Relaxed surfaces of NbMo2CuSe6 (P63/mcm)

Miller indices refer to the conventional cell with roughly a = 5.8 Å, c = 13.1 Å. A slab's termination, or an adsorbate's site, needn't be the most stable one. Unless it was free, the lattice is the bulk crystal's, which may come from another functional.

A (0001) slab (4 Cu, 8 Mo, 4 Nb and 24 Se atoms), relaxed in r2SCAN+rVV10:
40
Lattice="5.8823 0 0 0 10.1884 0 0 0 27.6399" pbc="T T F"
Cu 0.024 0 7.918
Se 3.805 0 8.913
Se 1.035 1.828 8.932
Se 1.035 8.36 8.932
Se 3.938 3.399 8.963
Se 0.944 5.094 8.978
Se 3.938 6.789 8.963
Nb 0.008 0 10.605
Mo 2.96 1.713 10.589
Mo 5.861 3.411 10.611
Nb 2.931 5.094 10.641
Mo 5.861 6.777 10.611
Mo 2.96 8.475 10.589
Se 3.873 0 12.231
Se 1.018 1.749 12.236
Se 1.018 8.439 12.236
Se 3.951 3.327 12.275
Se 0.889 5.094 12.28
Se 3.951 6.861 12.275
Cu 0.011 0 13.839
Cu 2.93 5.094 13.801
Se 2.052 0 15.36
Se 4.873 1.767 15.365
Se 1.923 3.345 15.404
Se 4.951 5.094 15.409
Se 1.923 6.843 15.404
Se 4.873 8.421 15.365
Nb 0.01 0 16.999
Mo 2.962 1.683 17.029
Nb 2.933 5.094 17.035
Mo 2.962 8.506 17.029
Mo 5.863 3.381 17.051
Mo 5.863 6.808 17.051
Se 1.997 0 18.662
Se 4.885 1.695 18.677
Se 1.906 3.266 18.708
Se 5.018 5.094 18.727
Se 1.906 6.923 18.708
Se 4.885 8.493 18.677
Cu 2.917 5.094 19.722

A (10-11) slab (12 Cu, 24 Mo, 12 Nb and 72 Se atoms), relaxed in r2SCAN+rVV10:
120
Lattice="11.7645 0 0 2.9411 13.8321 0 0 0 28.9884" pbc="T T F"
Se 4.91 4.43 7.077
Se 9.266 10.66 7.102
Se 10.686 4.436 7.16
Se 3.37 11.033 7.188
Se 1.988 1.407 7.956
Se 7.89 1.582 7.996
Cu 4.18 13.023 8.07
Cu 12.111 5.92 8.23
Cu 6.277 5.957 8.152
Mo 11.181 10.109 8.362
Mo 5.309 10.203 8.377
Se 6.791 8.201 8.607
Se 12.705 8.163 8.593
Nb 6.143 3.228 8.74
Nb 11.955 3.154 8.726
Se 2.085 4.592 9.25
Mo 9.103 9.648 9.431
Se 10.786 0.927 9.516
Se 4.932 0.964 9.512
Se 7.889 4.776 9.461
Mo 3.238 9.733 9.461
Se 6.838 11.319 9.908
Se 12.702 11.306 9.897
Mo 2.964 2.347 10.22
Mo 8.811 2.377 10.205
Se 9.773 7.446 10.294
Se 3.878 7.489 10.276
Se 10.748 3.903 10.845
Se 4.85 3.911 10.871
Nb 5.829 9.033 11.038
Nb 11.712 9.018 11.03
Se 1.922 0.228 11.081
Se 7.819 0.251 11.081
Se 3.826 10.641 11.643
Se 9.694 10.625 11.602
Mo 5.91 1.773 11.749
Mo 11.772 1.751 11.749
Se 12.743 6.843 11.903
Se 6.839 6.855 11.916
Cu 5.941 11.999 12.145
Cu 11.814 11.987 12.126
Se 1.93 3.294 12.323
Se 7.828 3.301 12.344
Mo 2.914 8.398 12.483
Mo 8.786 8.389 12.479
Se 7.929 13.443 12.687
Se 13.803 13.431 12.702
Se 6.882 9.891 13.235
Se 12.759 9.886 13.224
Nb 2.952 1.115 13.324
Nb 8.84 1.116 13.333
Se 3.929 6.244 13.394
Se 9.808 6.236 13.399
Se 4.982 2.641 13.952
Se 10.865 2.646 13.953
Mo 5.876 7.737 14.084
Mo 11.765 7.726 14.075
Se 4.889 12.774 14.35
Se 10.773 12.767 14.335
Cu 2.94 4.103 14.475
Cu 8.824 4.101 14.513
Se 9.817 9.262 14.639
Se 3.933 9.269 14.653
Mo 5.888 0.467 14.905
Mo 11.764 0.478 14.914
Se 6.783 5.563 15.036
Se 12.664 5.558 15.036
Se 1.957 1.968 15.59
Se 7.836 1.96 15.594
Nb 2.925 7.088 15.656
Nb 8.813 7.089 15.665
Se 7.824 12.145 15.754
Se 13.711 12.15 15.764
Se 6.777 8.593 16.302
Se 12.667 8.605 16.287
Mo 5.92 13.646 16.509
Mo 11.792 13.638 16.505
Se 3.937 4.903 16.644
Se 9.835 4.91 16.665
Cu 8.764 10.037 16.844
Cu 2.892 10.049 16.863
Se 4.926 1.349 17.072
Se 10.786 1.36 17.085
Mo 5.854 6.431 17.239
Mo 11.757 6.453 17.24
Se 10.879 11.395 17.345
Se 5.011 11.411 17.386
Se 3.946 7.953 17.908
Se 9.842 7.975 17.907
Nb 2.994 13.018 17.959
Nb 8.877 13.003 17.95
Se 1.017 4.301 18.143
Se 6.914 4.293 18.117
Se 7.886 0.715 18.713
Se 1.991 0.758 18.694
Mo 2.953 5.827 18.783
Mo 8.801 5.857 18.769
Se 7.868 10.717 19.081
Se 13.768 10.729 19.091
Se 3.875 3.428 19.528
Se 6.833 7.239 19.477
Se 12.743 7.277 19.473
Mo 11.468 12.303 19.527
Mo 5.602 12.388 19.558
Se 9.68 3.612 19.739
Nb 5.621 4.976 20.248
Nb 11.574 5.05 20.262
Se 4.974 0.002 20.382
Se 10.824 0.041 20.395
Mo 9.396 11.833 20.612
Mo 3.525 11.927 20.627
Cu 5.487 2.247 20.837
Cu 11.418 2.284 20.758
Cu 10.525 9.013 20.918
Se 3.875 6.622 20.992
Se 9.776 6.797 21.033
Se 1.078 3.768 21.828
Se 11.336 11.003 21.8
Se 6.855 3.774 21.911
Se 5.44 11.376 21.887

A (11-22) slab (8 Cu, 16 Mo, 8 Nb and 48 Se atoms), relaxed in r2SCAN+rVV10 with the first 32 atoms held:
80
Lattice="10.1884 0 0 0 14.1414 0 0 0 25.4785" pbc="T T F"
Se 3.34 3.622 11.437
Se 6.848 3.622 11.437
Se 0 3.581 11.526
Mo 1.698 1.7 11.672
Nb 5.094 1.7 11.672
Mo 8.49 1.7 11.672
Nb 0 8.771 11.672
Mo 3.396 8.771 11.672
Mo 6.792 8.771 11.672
Se 5.094 6.89 11.818
Se 1.754 6.849 11.907
Se 8.434 6.849 11.907
Se 1.754 13.539 12.739
Se 8.434 13.539 12.739
Se 5.094 13.499 12.828
Cu 5.094 4.624 13.009
Cu 0 11.695 13.009
Se 5.094 9.89 13.191
Se 1.754 9.85 13.279
Se 8.434 9.85 13.279
Se 1.754 2.398 14.112
Se 8.434 2.398 14.112
Se 5.094 2.358 14.2
Nb 0 0.477 14.346
Mo 3.396 0.477 14.346
Mo 6.792 0.477 14.346
Mo 1.698 7.548 14.346
Nb 5.094 7.548 14.346
Mo 8.49 7.548 14.346
Se 0 5.666 14.493
Se 3.34 5.626 14.581
Se 6.848 5.626 14.581
Se 5.344 11.363 7.055
Se 8.466 3.174 7.422
Se 1.67 1.43 7.514
Se 2.055 11.454 7.479
Se 5.11 1.471 7.6
Se 9.01 11.881 7.555
Cu 0.677 13.384 7.912
Se 1.752 4.569 8.204
Cu 5 13.33 8.179
Se 5.149 4.477 8.447
Mo 3.397 2.699 9.012
Se 6.875 8.38 9.04
Mo 6.787 2.73 9.101
Nb 0.1 2.839 9.069
Se 0.052 8.159 9.068
Se 3.417 8.168 9.128
Nb 4.959 10.195 9.111
Mo 8.767 10.184 9.167
Mo 1.697 10.05 9.283
Cu 5.798 6.338 9.599
Se 6.834 0.499 10.128
Se 10.183 0.535 10.132
Se 3.383 0.494 10.178
Cu 1.458 5.084 10.402
Se 6.87 11.142 10.6
Se 0.092 11.286 10.679
Se 3.401 11.193 10.797
Se 6.797 12.304 15.418
Cu 4.929 10.546 15.494
Se 10.08 12.262 15.676
Se 3.335 12.487 15.821
Se 0.001 8.624 16.007
Se 3.351 8.698 16.072
Se 6.805 8.716 16.063
Se 6.909 1.558 16.647
Mo 1.221 14.108 16.571
Nb 0.017 6.255 16.848
Mo 3.871 6.435 16.809
Mo 6.296 6.453 16.807
Se 3.397 1.327 16.873
Mo 8.437 13.722 16.887
Nb 5.414 13.723 16.964
Cu 10.127 3.48 17.663
Se 1.863 4.936 17.752
Se 8.315 5.038 17.798
Se 10.014 1.184 18.173
Se 5.085 5.677 18.777
Se 6.916 12.96 18.772

A (0001) slab (2 Cu, 4 Mo, 2 Nb and 12 Se atoms), relaxed in r2SCAN+rVV10 with the first 10 atoms held:
20
Lattice="5.8823 0 0 -2.9411 5.0942 0 0 0 26.0746" pbc="T T F"
Nb 0 0 10.605
Mo 2.941 1.698 10.605
Mo 0 3.396 10.605
Se 3.857 0 12.255
Se 1.013 1.754 12.255
Se -1.928 3.34 12.255
Cu 0 0 13.82
Se 2.026 0 15.385
Se -1.013 1.754 15.385
Se 1.928 3.34 15.385
Cu 0 0 7.901
Se 3.797 0 8.927
Se 1.043 1.806 8.927
Se -1.898 3.288 8.927
Nb 0 0 17.019
Mo 2.941 1.698 17.029
Mo 0 3.396 17.029
Se 1.991 0 18.674
Se -0.995 1.724 18.674
Se 1.946 3.37 18.674

A (21-33) slab (12 Cu, 24 Mo, 12 Nb and 72 Se atoms), relaxed in r2SCAN+rVV10 with the first 45 atoms held:
120
Lattice="14.1414 0 0 -1.2234 15.5149 0 0 0 25.2453" pbc="T T F"
Se 11.092 3.526 10.629
Se -0.048 10.342 10.83
Nb 12.171 12.111 10.759
Se 3.22 12.136 10.903
Mo 5.101 10.438 11.051
Se 11.092 0.07 11.234
Cu 9.248 1.844 11.198
Se 7.403 3.619 11.161
Mo 12.171 8.765 11.344
Se -0.089 7.068 11.493
Nb 5.101 7.093 11.637
Se 3.179 8.861 11.566
Se 7.403 0.163 11.766
Mo 12.171 5.42 11.93
Se 9.829 12.31 11.897
Se -0.048 3.762 11.981
Cu 0.954 12.341 12.076
Mo 5.101 3.747 12.222
Se 3.179 5.405 12.171
Se 6.22 12.373 12.255
Se 9.869 9.005 12.386
Nb 12.171 2.075 12.515
Se 14.093 0.306 12.586
Se 3.22 2.1 12.659
Mo 5.101 0.402 12.808
Se 6.18 9.098 12.918
Se 9.869 5.549 12.991
Cu 8.024 7.323 12.954
Mo 10.948 14.244 13.1
Se 12.829 12.547 13.249
Se 1.956 14.34 13.322
Nb 3.877 12.572 13.393
Se 6.18 5.642 13.522
Se 9.829 2.274 13.654
Se 12.87 9.241 13.738
Mo 10.948 10.899 13.686
Cu 0.954 2.305 13.832
Se 1.956 10.884 13.927
Se 6.22 2.337 14.011
Mo 3.877 9.226 13.979
Se 8.646 14.484 14.142
Se 12.87 5.785 14.343
Nb 10.948 7.554 14.271
Se 1.996 7.579 14.416
Mo 3.877 5.881 14.564
Se 0.201 11.417 6.493
Se 7.187 9.463 6.809
Se 5.356 1.157 7.372
Se -0.598 8.143 7.376
Se 7.625 4.682 7.467
Se 11.997 4.546 7.781
Se 4.512 13.22 7.909
Cu 9.73 3.886 8.201
Mo -0.792 12.781 8.158
Se 12.306 1.303 8.34
Nb 6.238 11.273 8.299
Mo 5.95 15.357 8.291
Se 0.969 4.736 8.496
Mo 13.276 10.445 8.557
Se 8.872 1.536 8.665
Se 4.162 9.942 8.732
Se 11.096 13.558 8.694
Cu 3.449 1.41 8.918
Mo 6.229 8.547 8.866
Nb 13.301 6.455 9.088
Se 4.497 6.7 9.095
Se 7.471 13.438 9.148
Se 10.996 10.097 9.35
Se 1.125 1.461 9.381
Mo 6.349 4.975 9.356
Mo 13.341 3.156 9.516
Cu 9.405 12.005 9.569
Se 4.327 3.502 9.785
Nb 6.244 1.726 9.895
Se 11.021 6.816 10.103
Se 7.483 10.219 10.207
Se 0.078 13.767 10.207
Mo 12.215 15.421 10.155
Se 7.467 6.945 10.438
Mo 5.156 13.664 10.406
Se 3.23 15.382 10.438
Cu 1.405 5.4 10.635
Se 4.976 14.563 14.65
Mo 10.943 4.229 14.806
Se 8.691 10.978 14.893
Se 12.917 2.57 14.986
Se 1.866 4.373 15.027
Nb 3.857 2.578 15.146
Mo 11.173 0.863 15.322
Se 8.517 7.772 15.274
Se 5.004 11.136 15.265
Se 11.741 14.593 15.546
Se 1.924 0.945 15.704
Mo 2.667 14.745 15.682
Se 8.51 4.645 15.864
Se 5.059 7.832 15.853
Nb 9.737 13.058 15.938
Cu -0.08 11.02 16.149
Se 11.668 11.219 16.192
Mo 2.728 11.526 16.209
Cu 6.502 2.35 16.39
Mo 9.949 9.362 16.496
Se 0.899 13.209 16.463
Se 4.947 4.594 16.563
Se 11.951 7.856 16.643
Nb 9.505 2.401 16.708
Nb 2.751 7.581 16.754
Mo 9.848 6.543 16.94
Se 4.565 1.183 17.159
Mo 2.634 5.176 17.159
Cu 6.237 14.155 17.238
Cu 0.035 7.952 17.35
Se 11.252 4.442 17.364
Se 3.961 13.379 17.458
Se 1.478 9.869 17.581
Se 11.246 0.988 17.734
Se 7.765 1.016 17.782
Se 8.306 13.169 17.841
Se 9.044 8.27 18.5
Se 1.414 6.526 18.77

A (21-34) slab (14 Cu, 28 Mo, 14 Nb and 84 Se atoms), relaxed in r2SCAN+rVV10:
140
Lattice="15.563 0 0 6.6699 14.9898 0 0 0 27.4146" pbc="T T F"
Se 5.337 5.976 6.677
Se 12.299 7.795 7.391
Se 17.52 5.401 7.575
Se 10.907 13.364 7.883
Se 1.244 1.22 8.006
Mo 3.614 7.075 8.084
Cu 4.3 4.601 8.435
Se 8.453 5.319 8.358
Se 17.058 8.504 8.499
Se 14.083 13.068 8.477
Mo 6.271 6.667 8.873
Nb 10.418 6.948 8.868
Se 17.528 12.837 8.936
Se 11.612 4.782 9.158
Mo 9.503 14.699 9.224
Mo 13.106 6.753 9.435
Cu 17.175 10.603 9.377
Se 14.813 4.862 9.547
Se 4.849 8.676 9.515
Nb 6.747 14.513 9.542
Se 8.215 8.178 9.642
Se 20.741 12.476 9.632
Se 4.432 1.394 9.711
Se 7.597 0.952 9.893
Mo 16.731 6.484 9.907
Se 8.329 12.41 9.871
Mo 12.354 14.136 9.863
Cu 1.243 2.083 10.207
Se 2.476 4.373 10.343
Se 6.013 4.416 10.363
Nb 15.637 13.885 10.401
Se 10.914 0.591 10.516
Nb 4.189 6.325 10.597
Se 11.833 11.778 10.625
Se 11.5 8.047 10.841
Cu 8.154 10.174 10.781
Mo 8.014 5.924 10.929
Se 14.798 7.766 11.043
Mo 18.886 13.509 11.042
Se 15.195 11.426 11.13
Se 9.365 3.866 11.182
Se 14.064 0.24 11.407
Mo 11.178 5.622 11.523
Se 1.675 0.043 11.668
Se 18.475 11.067 11.671
Mo 6.571 13.086 11.769
Cu 8.95 1.423 11.876
Se 12.664 3.575 11.86
Se 17.905 7.403 11.99
Cu 4.334 8.95 11.955
Nb 9.996 12.943 11.968
Nb 14.484 5.349 12.131
Se 6.075 7.049 12.332
Se 11.946 14.624 12.341
Se 15.928 3.244 12.375
Se 6.34 10.656 12.365
Mo 13.331 12.511 12.546
Mo 17.742 4.96 12.765
Se 9.545 10.486 12.793
Se 3.74 2.922 12.878
Se 9.338 6.787 12.868
Se 15.195 14.184 12.938
Mo 5.616 4.676 13.078
Mo 16.668 12.129 13.103
Se 7.027 2.584 13.203
Se 12.959 10.103 13.235
Se 12.587 6.388 13.531
Se 18.459 13.899 13.485
Cu 3.335 0.57 13.707
Nb 8.922 4.336 13.682
Cu 14.451 8.065 13.707
Nb 19.98 11.794 13.733
Se 10.444 2.23 13.929
Se 16.316 9.742 13.883
Se 15.944 6.027 14.18
Se 6.313 13.546 14.212
Mo 12.235 4.001 14.311
Mo 7.724 11.454 14.336
Se 13.708 1.946 14.476
Se 19.564 9.342 14.547
Se 9.6 13.208 14.537
Se 3.795 5.644 14.621
Mo 11.161 11.169 14.65
Mo 15.572 3.619 14.868
Se 7 5.474 15.049
Se 12.975 12.886 15.04
Se 1.393 1.506 15.073
Se 7.265 9.081 15.082
Nb 14.419 10.78 15.284
Nb 3.344 3.187 15.446
Se 10.997 8.726 15.424
Cu 9.006 7.18 15.46
Cu 19.953 14.707 15.539
Mo 6.769 3.044 15.645
Se 16.239 12.554 15.555
Se 4.995 1.097 15.747
Se 10.427 5.062 15.744
Mo 17.724 10.508 15.891
Se 8.169 0.9 16.007
Se 19.538 12.264 16.232
Se 13.708 4.703 16.284
Mo 10.016 2.621 16.373
Se 14.105 8.364 16.372
Mo 5.325 10.206 16.486
Cu 5.185 5.955 16.634
Se 17.403 8.083 16.574
Se 17.07 4.352 16.79
Nb 9.15 9.804 16.818
Se 11.318 0.549 16.899
Nb 13.266 2.244 17.013
Se 7.327 11.713 17.051
Se 10.863 11.757 17.071
Cu 12.097 14.047 17.207
Se 14.636 0.188 17.521
Se 5.01 3.72 17.544
Mo 12.172 9.646 17.507
Mo 0.986 1.993 17.552
Se 8.907 14.735 17.704
Se 8.161 3.654 17.783
Se 5.124 7.952 17.773
Nb 6.592 1.617 17.873
Se 8.491 7.453 17.9
Se 14.09 11.267 17.868
Cu 11.728 5.526 18.038
Mo 15.797 9.376 17.98
Mo 3.837 1.43 18.191
Se 17.291 11.347 18.257
Se 11.375 3.292 18.479
Nb 18.485 9.182 18.546
Mo 7.069 9.463 18.542
Se 14.82 3.062 18.938
Se 11.845 7.626 18.916
Cu 9.04 11.529 18.98
Se 4.887 10.811 19.057
Mo 9.726 9.055 19.33
Se 12.096 14.91 19.409
Se 2.433 2.765 19.531
Se 11.383 10.729 19.839
Se 16.604 8.335 20.023
Se 8.003 10.154 20.737

A (11-23) slab (10 Cu, 20 Mo, 10 Nb and 60 Se atoms), relaxed in r2SCAN+rVV10 with the first 40 atoms held:
100
Lattice="10.1884 0 0 5.0942 15.5958 0 0 0 26.6087" pbc="T T F"
Cu 5.094 14.242 11.158
Mo 3.396 9.927 11.765
Mo 6.792 9.927 11.765
Nb 10.188 9.927 11.765
Se 5.094 11.805 11.943
Se 8.434 11.86 11.863
Se 11.943 11.86 11.863
Se 10.188 3.803 12.24
Se 3.34 3.748 12.321
Se 6.848 3.748 12.321
Cu 5.094 5.612 12.371
Se 3.34 7.476 12.421
Se 6.848 7.476 12.421
Se 10.188 7.421 12.502
Se 10.188 15.015 12.799
Se 6.848 14.96 12.879
Se 13.528 14.96 12.879
Mo 3.396 1.297 12.977
Mo 6.792 1.297 12.977
Nb 10.188 1.297 12.977
Cu 10.188 12.578 13.584
Nb 5.094 8.263 14.19
Mo 8.49 8.263 14.19
Mo 11.886 8.263 14.19
Se 3.34 10.196 14.288
Se 6.848 10.196 14.288
Se 10.188 10.141 14.368
Se 1.754 2.084 14.746
Se 5.094 2.139 14.666
Se 8.434 2.084 14.746
Cu 10.188 3.948 14.796
Se 8.434 5.812 14.847
Se 11.943 5.812 14.847
Se 5.094 5.757 14.927
Se 5.094 13.351 15.224
Se 8.434 13.296 15.304
Se 11.943 13.296 15.304
Mo 6.792 15.229 15.403
Nb 10.188 15.229 15.403
Mo 13.585 15.229 15.403
Se 10.188 6.283 6.387
Se 3.518 6.824 7.097
Se 6.67 6.824 7.097
Cu 5.094 8.636 7.62
Se 6.759 10.652 7.596
Se 13.617 10.652 7.596
Se 10.188 10.425 7.716
Se 5.094 3.005 7.843
Cu 10.188 8.082 7.8
Se 1.766 3.046 7.945
Se 8.422 3.046 7.945
Nb 10.188 4.868 8.301
Mo 3.529 4.885 8.4
Mo 6.66 4.885 8.4
Se 10.188 13.208 8.986
Se 6.819 13.451 9.277
Se 13.558 13.451 9.277
Mo 8.447 11.422 9.364
Mo 11.929 11.422 9.364
Nb 5.094 11.574 9.364
Se 5.094 5.751 10.032
Se 8.465 5.578 10.05
Se 11.912 5.578 10.05
Se 8.459 9.025 10.053
Se 11.918 9.025 10.053
Se 5.094 9.076 10.098
Se 10.188 1.152 10.319
Se 3.365 1.132 10.392
Se 6.823 1.132 10.392
Cu 10.188 15.002 10.359
Mo 1.701 3.048 10.542
Mo 8.488 3.048 10.542
Nb 5.094 3.075 10.538
Nb 10.188 6.649 16.585
Mo 3.135 6.735 16.634
Mo 7.053 6.735 16.634
Se 8.58 8.7 16.7
Se 11.797 8.7 16.7
Se 5.094 8.455 16.87
Cu 10.188 11.061 16.875
Cu 5.094 2.257 17.04
Se 10.188 0.438 17.209
Se 3.37 0.412 17.328
Se 6.819 0.412 17.328
Se 10.188 3.967 17.277
Cu 5.094 10.722 17.552
Nb 5.094 13.564 17.644
Mo 8.956 13.598 17.606
Mo 11.421 13.598 17.606
Se 3.395 4.299 17.702
Se 6.794 4.299 17.702
Nb 5.094 6.129 18.343
Se 6.919 12.093 18.364
Se 13.458 12.093 18.364
Mo 8.855 5.459 18.736
Mo 11.521 5.459 18.736
Se 10.188 12.038 19.091
Se 2.93 7.295 19.255
Se 7.258 7.295 19.255
Se 10.188 5.732 20.754

A (10-12) slab (12 Cu, 24 Mo, 12 Nb and 72 Se atoms), relaxed in r2SCAN+rVV10 with the first 52 atoms held:
120
Lattice="11.7645 0 0 0 16.4067 0 0 0 26.7588" pbc="T T F"
Se 0.915 5.69 11.076
Se 6.798 5.69 11.076
Se 2.026 13.893 11.076
Se 7.908 13.893 11.076
Mo 0 3.342 11.383
Mo 5.882 3.342 11.383
Mo 2.941 11.545 11.383
Mo 8.823 11.545 11.383
Se 1.013 1.029 11.645
Se 6.895 1.029 11.645
Se 1.928 9.233 11.645
Se 7.811 9.233 11.645
Cu 2.941 6.916 12.048
Cu 8.823 6.916 12.048
Cu 0 15.12 12.048
Cu 5.882 15.12 12.048
Se 3.954 4.6 12.451
Se 9.836 4.6 12.451
Se 4.869 12.803 12.451
Se 10.752 12.803 12.451
Mo 2.941 2.287 12.714
Mo 8.823 2.287 12.714
Mo 0 10.491 12.714
Mo 5.882 10.491 12.714
Se 4.967 8.143 13.02
Se 10.849 8.143 13.02
Se 3.857 16.347 13.02
Se 9.739 16.347 13.02
Se 1.013 3.615 13.694
Se 6.895 3.615 13.694
Se 1.928 11.819 13.694
Se 7.811 11.819 13.694
Nb 0 1.233 14.045
Nb 5.882 1.233 14.045
Nb 2.941 9.436 14.045
Nb 8.823 9.436 14.045
Se 1.928 7.054 14.395
Se 7.811 7.054 14.395
Se 1.013 15.257 14.395
Se 6.895 15.257 14.395
Se 3.857 2.526 15.069
Se 9.739 2.526 15.069
Se 4.967 10.729 15.069
Se 10.849 10.729 15.069
Mo 2.941 0.179 15.376
Mo 8.823 0.179 15.376
Mo 0 8.382 15.376
Mo 5.882 8.382 15.376
Se 4.869 6.069 15.638
Se 10.752 6.069 15.638
Se 3.954 14.273 15.638
Se 9.836 14.273 15.638
Se 0.384 7.845 7.236
Se 6.266 7.845 7.236
Se 3.816 4.575 7.513
Se 9.699 4.575 7.513
Se 4.991 12.352 7.648
Se 10.873 12.352 7.648
Se 1.978 15.293 7.665
Se 7.86 15.293 7.665
Mo 2.325 6.52 7.965
Mo 8.207 6.52 7.965
Cu 0.007 10.103 8.234
Cu 5.89 10.103 8.234
Mo 0.255 5.656 8.767
Mo 6.138 5.656 8.767
Se 0.903 3.224 8.913
Se 6.785 3.224 8.913
Mo 3.15 13.677 8.875
Mo 9.032 13.677 8.875
Se 2.106 11.327 8.955
Se 7.988 11.327 8.955
Cu 3.313 0.041 9.213
Cu 9.196 0.041 9.213
Se 5.086 14.959 9.694
Se 10.969 14.959 9.694
Se 3.888 6.947 9.8
Se 9.771 6.947 9.8
Nb 2.894 4.454 10.044
Nb 8.777 4.454 10.044
Nb 0.046 12.485 10.061
Nb 5.928 12.485 10.061
Se 3.878 2.085 10.318
Se 9.761 2.085 10.318
Se 4.867 10.161 10.436
Se 10.75 10.161 10.436
Se 0.949 1.463 16.434
Se 6.831 1.463 16.434
Se 1.971 9.642 16.447
Se 7.853 9.642 16.447
Mo 2.962 7.334 16.697
Mo 8.845 7.334 16.697
Se 0.901 13.078 16.744
Se 6.784 13.078 16.744
Mo 5.861 15.553 16.693
Mo 11.744 15.553 16.693
Se 2.051 4.875 16.869
Se 7.933 4.875 16.869
Cu 2.413 11.551 17.736
Cu 8.295 11.551 17.736
Se 3.893 0.317 17.757
Se 9.775 0.317 17.757
Cu 0.341 3.367 17.751
Cu 6.223 3.367 17.751
Se 4.89 8.656 17.77
Se 10.772 8.656 17.77
Nb 2.675 14.338 17.873
Nb 8.558 14.338 17.873
Nb 5.665 6.252 17.971
Nb 11.547 6.252 17.971
Mo 3.389 5.406 18.828
Mo 9.271 5.406 18.828
Se 0.907 15.712 19.023
Se 6.789 15.712 19.023
Se 2.04 7.416 19.148
Se 7.923 7.416 19.148
Se 3.88 12.678 19.109
Se 9.762 12.678 19.109
Se 5.377 4.31 19.74
Se 11.26 4.31 19.74

A (30-32) slab (14 Cu, 28 Mo, 14 Nb and 84 Se atoms), relaxed in r2SCAN+rVV10 with the first 54 atoms held:
140
Lattice="5.8823 0 0 0 39.9023 0 0 0 26.2724" pbc="T T F"
Se 3.954 10.067 11.04
Se 4.869 30.019 11.04
Se 4.967 3.403 11.095
Se 4.869 16.689 11.149
Se 3.857 23.354 11.095
Se 3.954 36.64 11.149
Cu 2.941 4.916 11.494
Cu 0 24.867 11.494
Se 1.928 13.094 11.84
Se 1.013 33.045 11.84
Se 0.915 6.429 11.894
Se 1.013 19.716 11.948
Se 2.026 26.381 11.894
Se 1.928 39.667 11.948
Mo 0 1.374 12.315
Nb 2.941 8.025 12.315
Mo 0 14.675 12.315
Mo 2.941 21.325 12.315
Nb 0 27.976 12.315
Mo 2.941 34.626 12.315
Se 0.915 9.62 12.737
Se 1.928 16.284 12.682
Se 2.026 29.571 12.737
Se 1.013 36.235 12.682
Se 1.928 2.955 12.791
Se 1.013 22.906 12.791
Cu 2.941 11.133 13.136
Cu 0 31.084 13.136
Se 4.967 12.646 13.536
Se 3.954 19.311 13.482
Se 3.857 32.597 13.536
Se 4.869 39.262 13.482
Se 3.954 5.982 13.59
Se 4.869 25.933 13.59
Mo 2.941 0.941 13.957
Mo 0 7.591 13.957
Nb 2.941 14.241 13.957
Mo 0 20.892 13.957
Mo 2.941 27.542 13.957
Nb 0 34.192 13.957
Se 4.869 2.55 14.324
Se 3.954 22.501 14.324
Se 3.954 9.172 14.433
Se 4.967 15.836 14.378
Se 4.869 29.123 14.433
Se 3.857 35.788 14.378
Cu 2.941 17.35 14.778
Cu 0 37.301 14.778
Se 1.013 5.577 15.123
Se 1.928 25.528 15.123
Se 1.928 12.198 15.232
Se 0.915 18.863 15.178
Se 1.013 32.15 15.232
Se 2.026 38.814 15.178
Se 5.401 2.894 6.628
Se 3.42 22.833 6.627
Se 3.509 10.338 6.871
Se 4.893 29.087 7.206
Se 4.89 16.722 7.32
Se 4.007 36.765 7.374
Nb 5.524 9.274 7.892
Mo 3.484 2.525 7.956
Mo 5.336 22.473 7.956
Cu 0.403 18.337 8.182
Cu 2.563 38.329 8.22
Se 0.762 34.209 8.33
Se 1.959 0.637 8.465
Se 1.09 7.33 8.496
Se 0.967 20.571 8.46
Se 2.025 14.018 8.571
Se 1.943 27.201 8.653
Cu 4.343 11.551 8.874
Mo 5.564 2.182 9.069
Mo 3.231 8.956 9.06
Nb 0.254 15.732 9.099
Mo 3.255 22.132 9.069
Mo 0.118 28.705 9.114
Nb 2.741 35.71 9.103
Se 2.019 30.318 9.208
Se 1.971 3.902 9.329
Se 0.971 23.856 9.326
Se 0.967 10.581 9.511
Se 2.01 17.345 9.641
Cu 1.231 32.398 9.623
Se 0.94 37.277 9.617
Se 4.002 6.832 10.101
Se 4.865 13.613 10.11
Se 3.876 33.553 10.148
Se 4.814 26.786 10.195
Se 4.903 0.128 10.252
Se 3.919 20.08 10.253
Nb 2.955 1.772 10.745
Mo 0.003 8.454 10.69
Mo 2.912 15.098 10.686
Nb 5.866 21.723 10.743
Mo 2.908 28.395 10.696
Mo 5.878 35.032 10.667
Nb 0.016 0.542 15.53
Nb 2.928 20.494 15.528
Mo 2.97 7.168 15.587
Mo 5.879 13.812 15.583
Mo 0.004 27.137 15.605
Mo 2.974 33.773 15.576
Se 1.963 2.186 16.02
Se 0.98 22.138 16.021
Se 2.006 28.615 16.124
Se 1.069 35.383 16.078
Se 1.018 8.653 16.162
Se 1.88 15.433 16.171
Se 3.873 4.921 16.631
Cu 4.651 29.77 16.65
Se 4.942 24.891 16.655
Se 4.915 11.685 16.761
Se 3.912 18.364 16.943
Se 4.911 38.312 16.947
Se 3.863 31.85 17.064
Mo 2.628 0.134 17.204
Nb 5.628 6.534 17.174
Mo 2.651 13.31 17.213
Mo 0.318 20.084 17.203
Nb 3.141 26.458 17.169
Mo 5.764 33.463 17.158
Cu 1.54 10.714 17.398
Se 3.939 34.967 17.619
Se 3.858 8.247 17.702
Se 4.915 1.695 17.812
Se 4.792 14.935 17.777
Se 3.923 21.629 17.808
Se 5.12 27.959 17.942
Cu 5.48 3.929 18.09
Cu 3.32 23.839 18.053
Mo 2.398 19.741 18.317
Mo 0.546 39.695 18.317
Nb 0.358 12.992 18.381
Se 1.875 25.403 18.898
Se 0.993 5.543 18.952
Se 0.989 33.081 19.067
Se 2.373 11.928 19.401
Se 0.481 19.372 19.645
Se 2.462 39.335 19.645
